Relaxed structures: R-3m Y2C(10-14) on P4/nmm BiOI(001)

5 cells of Y2C(10-14) on 8 of BiOI(001), with [3-2-1-1] along [100]; the film is strained by −1.0% and −3.3% in the plane and +2.0% along its normal. The learned potential PET-MAD placed the film on the substrate, for up to three pairs of terminations. DFT then relaxed up to 6 Å on each side of the interface, with the rest of the substrate held and the rest of the film rigid, and the same atoms of each slab alone.

The interface (32 Bi, 25 C, 32 I, 32 O and 50 Y atoms), relaxed in r2SCAN+rVV10:
171
Lattice="7.9895 0 0 0 15.979 0 0 0 43.2" pbc="T T F"
I 1.996 0.003 6.974
I 5.991 0.003 6.974
I 1.996 3.998 6.974
I 5.991 3.998 6.974
I 1.996 7.993 6.974
I 5.991 7.993 6.974
I 1.996 11.988 6.974
I 5.991 11.988 6.974
Bi 3.992 1.995 8.832
Bi 7.986 1.995 8.832
Bi 3.992 5.989 8.832
Bi 7.986 5.989 8.832
Bi 3.992 9.984 8.832
Bi 7.986 9.984 8.832
Bi 3.992 13.979 8.832
Bi 7.986 13.979 8.832
O 0 0 10.049
O 3.995 0 10.049
O 1.997 1.996 10.049
O 5.992 1.996 10.049
O 0 3.994 10.049
O 3.995 3.994 10.049
O 1.997 5.99 10.049
O 5.992 5.99 10.049
O 0 7.989 10.049
O 3.995 7.989 10.049
O 1.997 9.985 10.049
O 5.992 9.985 10.049
O 0 11.984 10.049
O 3.995 11.984 10.049
O 1.997 13.98 10.049
O 5.992 13.98 10.049
Bi 1.997 0 11.269
Bi 5.992 0 11.269
Bi 1.997 3.995 11.269
Bi 5.992 3.995 11.269
Bi 1.997 7.989 11.269
Bi 5.992 7.989 11.269
Bi 1.997 11.984 11.269
Bi 5.992 11.984 11.269
I 0 1.997 13.112
I 3.995 1.997 13.112
I 0 5.992 13.112
I 3.995 5.992 13.112
I 0 9.987 13.112
I 3.995 9.987 13.112
I 0 13.982 13.112
I 3.995 13.982 13.112
I 1.997 0 16.213
I 5.992 0 16.213
I 1.997 3.995 16.213
I 5.992 3.995 16.213
I 1.997 7.989 16.213
I 5.992 7.989 16.213
I 1.997 11.984 16.213
I 5.992 11.984 16.213
Bi 0 1.997 18.056
Bi 3.995 1.997 18.056
Bi 0 5.992 18.056
Bi 3.995 5.992 18.056
Bi 0 9.987 18.056
Bi 3.995 9.987 18.056
Bi 0 13.982 18.056
Bi 3.995 13.982 18.056
O 4.18 3.957 19.116
O 7.777 3.981 19.091
O 1.992 6.083 19.142
O 2.004 1.778 19.192
O 2.005 10.193 19.193
O 5.965 1.837 19.348
O 6.015 6.051 19.341
O 4.02 8.078 19.32
O 7.871 8.053 19.276
O 5.976 10.059 19.325
O 1.998 13.957 19.301
O 6.01 13.962 19.32
O 4.024 12.016 19.36
O 7.979 12.037 19.355
O 4.023 15.874 19.399
O 7.967 15.884 19.394
Bi 2.003 0.079 20.447
Bi 6.005 4.03 20.421
Bi 6.021 7.992 20.442
Bi 1.995 11.961 20.419
Bi 6.001 11.994 20.464
Bi 5.999 15.97 20.49
Bi 2.154 7.708 20.61
Bi 3.081 5.01 21.417
I 0.017 2.05 22.562
I 7.906 10.082 22.607
I 4.183 13.746 22.591
I 7.531 6.142 22.702
I 3.945 9.82 22.708
I 3.928 1.716 22.898
I 0.117 14.083 23.016
I 3.85 6.087 24.229
Y 4.242 11.908 25.309
Y 5.905 15.015 25.323
Y 1.051 5.406 25.394
Y 2.764 8.755 25.502
Y 7.619 2.184 25.617
Y 7.875 10.084 25.821
Y 3.119 0.501 25.864
Y 4.736 3.537 25.856
Y 6.354 6.891 25.862
C 0.653 7.736 25.94
C 2.135 11.027 25.902
Y 1.423 13.344 25.867
C 3.723 14.165 25.935
C 5.5 1.235 26.015
C 6.95 4.48 25.96
Y 5.315 1.339 28.34
Y 6.902 4.566 28.292
C 6.197 6.921 28.348
Y 0.53 7.774 28.283
Y 2.097 10.988 28.258
Y 3.704 14.147 28.273
C 3.007 0.531 28.379
C 4.586 3.722 28.352
Y 5.479 9.28 28.447
C 7.78 10.126 28.354
C 1.375 13.332 28.384
Y 2.284 2.877 28.467
Y 3.888 6.077 28.482
Y 7.067 12.475 28.46
Y 0.685 15.677 28.474
Y 2.984 0.543 30.848
Y 4.582 3.739 30.848
Y 6.18 6.934 30.848
Y 7.778 10.13 30.848
Y 1.386 13.326 30.848
C 2.277 2.888 30.986
C 3.875 6.084 30.986
C 5.473 9.28 30.986
C 7.071 12.475 30.986
C 0.679 15.671 30.986
Y 7.955 2.043 31.12
Y 1.564 5.238 31.12
Y 3.162 8.434 31.12
Y 4.759 11.63 31.12
Y 6.357 14.826 31.12
Y 2.284 2.88 33.492
Y 3.881 6.076 33.492
Y 5.479 9.271 33.492
Y 7.077 12.467 33.492
Y 0.686 15.663 33.492
C 7.965 2.04 33.612
C 1.573 5.236 33.612
C 3.171 8.432 33.612
C 4.769 11.628 33.612
C 6.367 14.823 33.612
Y 5.654 1.199 33.671
Y 7.252 4.395 33.671
Y 0.861 7.59 33.671
Y 2.458 10.786 33.671
Y 4.056 13.982 33.671
C 5.578 1.234 36.075
Y 7.899 2.069 36.064
C 7.176 4.43 36.075
Y 1.508 5.265 36.064
C 0.784 7.626 36.075
Y 3.106 8.461 36.064
C 2.382 10.822 36.075
Y 4.704 11.657 36.064
C 3.98 14.018 36.075
Y 6.302 14.853 36.064
Y 3.404 0.323 36.371
Y 5.002 3.518 36.371
Y 6.6 6.714 36.371
Y 0.208 9.91 36.371
Y 1.806 13.106 36.371

The strained slab of R-3m Y2C(10-14) alone (25 C and 50 Y atoms), relaxed in r2SCAN+rVV10:
75
Lattice="7.9895 0 0 0 15.979 0 0 0 24" pbc="T T F"
Y 7.619 2.226 6.64
Y 1.227 5.422 6.64
Y 2.825 8.617 6.64
Y 4.423 11.813 6.64
Y 6.021 15.009 6.64
Y 3.109 0.487 6.914
C 5.427 1.325 6.916
Y 4.707 3.683 6.914
C 7.025 4.521 6.916
Y 6.305 6.879 6.914
C 0.633 7.716 6.916
Y 7.903 10.074 6.914
C 2.231 10.912 6.916
Y 1.511 13.27 6.914
C 3.829 14.108 6.916
Y 5.346 1.364 9.3
Y 6.944 4.56 9.3
Y 0.553 7.755 9.3
Y 2.151 10.951 9.3
Y 3.748 14.147 9.3
C 3.032 0.523 9.356
C 4.63 3.719 9.356
C 6.228 6.915 9.356
C 7.826 10.111 9.356
C 1.434 13.306 9.356
Y 2.307 2.886 9.495
Y 3.905 6.082 9.495
Y 5.503 9.277 9.495
Y 7.101 12.473 9.495
Y 0.709 15.669 9.495
Y 3.019 0.535 11.863
Y 4.617 3.731 11.863
Y 6.214 6.926 11.863
Y 7.812 10.122 11.863
Y 1.421 13.318 11.863
C 2.312 2.88 12.001
C 3.909 6.076 12.001
C 5.507 9.272 12.001
C 7.105 12.467 12.001
C 0.714 15.663 12.001
Y 0 2.035 12.135
Y 1.598 5.231 12.135
Y 3.196 8.426 12.135
Y 4.794 11.622 12.135
Y 6.392 14.818 12.135
Y 2.318 2.872 14.507
Y 3.916 6.068 14.507
Y 5.514 9.264 14.507
Y 7.112 12.459 14.507
Y 0.72 15.655 14.507
C 0.01 2.033 14.627
C 1.608 5.228 14.627
C 3.206 8.424 14.627
C 4.803 11.62 14.627
C 6.401 14.816 14.627
Y 5.689 1.191 14.685
Y 7.287 4.387 14.685
Y 0.895 7.583 14.685
Y 2.493 10.778 14.685
Y 4.091 13.974 14.685
C 5.612 1.226 17.09
Y 7.934 2.062 17.079
C 7.21 4.422 17.09
Y 1.542 5.257 17.079
C 0.819 7.618 17.09
Y 3.14 8.453 17.079
C 2.417 10.814 17.09
Y 4.738 11.649 17.079
C 4.014 14.01 17.09
Y 6.336 14.845 17.079
Y 3.439 0.315 17.386
Y 5.037 3.511 17.386
Y 6.634 6.707 17.386
Y 0.243 9.902 17.386
Y 1.841 13.098 17.386
